Relaxed crystal structures

NaLaZnWO6 (C2/m), relaxed in r2SCAN:
{"group": "C2/m", "cell": {"a": 7.783, "b": 7.885, "c": 7.893, "beta": 90.15}, "sites": [["Na", "4g", 0, 0.2485, 0], ["La", "4h", 0, 0.2472, 0.5], ["Zn", "4i", 0.2526, 0, 0.7568], ["W", "4i", 0.2482, 0, 0.233], ["O", "4i", 0.0112, 0, 0.2011], ["O", "4i", 0.1932, 0, 0.4922], ["O", "4i", 0.3066, 0, 0.0102], ["O", "4i", 0.489, 0, 0.3109], ["O", "8j", 0.2519, 0.2394, 0.2687]]}

ZnTeO4 (I-4), relaxed in r2SCAN:
{"group": "I-4", "cell": {"a": 5.558, "c": 7.622}, "sites": [["Te", "2a", 0, 0, 0], ["Zn", "2c", 0, 0.5, 0.25], ["O", "8g", 0.1483, 0.2312, 0.13]]}

Ba2ZnWO6 (P63mc), relaxed in r2SCAN:
{"group": "P6_3mc", "cell": {"a": 5.806, "c": 9.59}, "sites": [["Ba", "2a", 0, 0, 0.99], ["Ba", "2b", "1/3", "2/3", 0.2576], ["W", "2b", "1/3", "2/3", 0.627], ["Zn", "2b", "1/3", "2/3", 0.9131], ["O", "6c", 0.4903, 0.5097, 0.5056], ["O", "6c", 0.1794, 0.8206, 0.7401]]}

Ba2ZnWO6 (R-3m), relaxed in r2SCAN:
{"group": "R-3m", "cell": {"a": 5.818, "c": 28.5}, "sites": [["Ba", "6c", 0, 0, 0.1284], ["Ba", "6c", 0, 0, 0.2809], ["W", "3a", 0, 0, 0], ["W", "3b", 0, 0, 0.5], ["Zn", "6c", 0, 0, 0.403], ["O", "18h", 0.1545, 0.8455, 0.4602], ["O", "18h", 0.8224, 0.1776, 0.3722]]}

Ra2ZnWO6 (R-3m), relaxed in r2SCAN:
{"group": "R-3m", "cell": {"a": 5.912, "c": 28.806}, "sites": [["Ra", "6c", 0, 0, 0.1281], ["Ra", "6c", 0, 0, 0.282], ["W", "3a", 0, 0, 0], ["W", "3b", 0, 0, 0.5], ["Zn", "6c", 0, 0, 0.4031], ["O", "18h", 0.1514, 0.8486, 0.4602], ["O", "18h", 0.8216, 0.1784, 0.3716]]}

Ra2ZnWO6 (P63mc), relaxed in r2SCAN:
{"group": "P6_3mc", "cell": {"a": 5.902, "c": 9.699}, "sites": [["Ra", "2a", 0, 0, 0.99], ["Ra", "2b", "1/3", "2/3", 0.2569], ["W", "2b", "1/3", "2/3", 0.6274], ["Zn", "2b", "1/3", "2/3", 0.9146], ["O", "6c", 0.4898, 0.5102, 0.5078], ["O", "6c", 0.1826, 0.8174, 0.7403]]}

Ba2ZnWO6 (R-3m), relaxed in PBEsol:
{"group": "R-3m", "cell": {"a": 5.78, "c": 28.342}, "sites": [["Ba", "6c", 0, 0, 0.1285], ["Ba", "6c", 0, 0, 0.2807], ["W", "3a", 0, 0, 0], ["W", "3b", 0, 0, 0.5], ["Zn", "6c", 0, 0, 0.4032], ["O", "18h", 0.1562, 0.8438, 0.4602], ["O", "18h", 0.8228, 0.1772, 0.3725]]}

Ba2ZnWO6 (Fm-3m), relaxed in PBEsol:
{"group": "Fm-3m", "cell": {"a": 8.079}, "sites": [["Ba", "8c", 0.25, 0.25, 0.25], ["Zn", "4b", 0.5, 0.5, 0.5], ["W", "4a", 0, 0, 0], ["O", "24e", 0.2383, 0, 0]]}
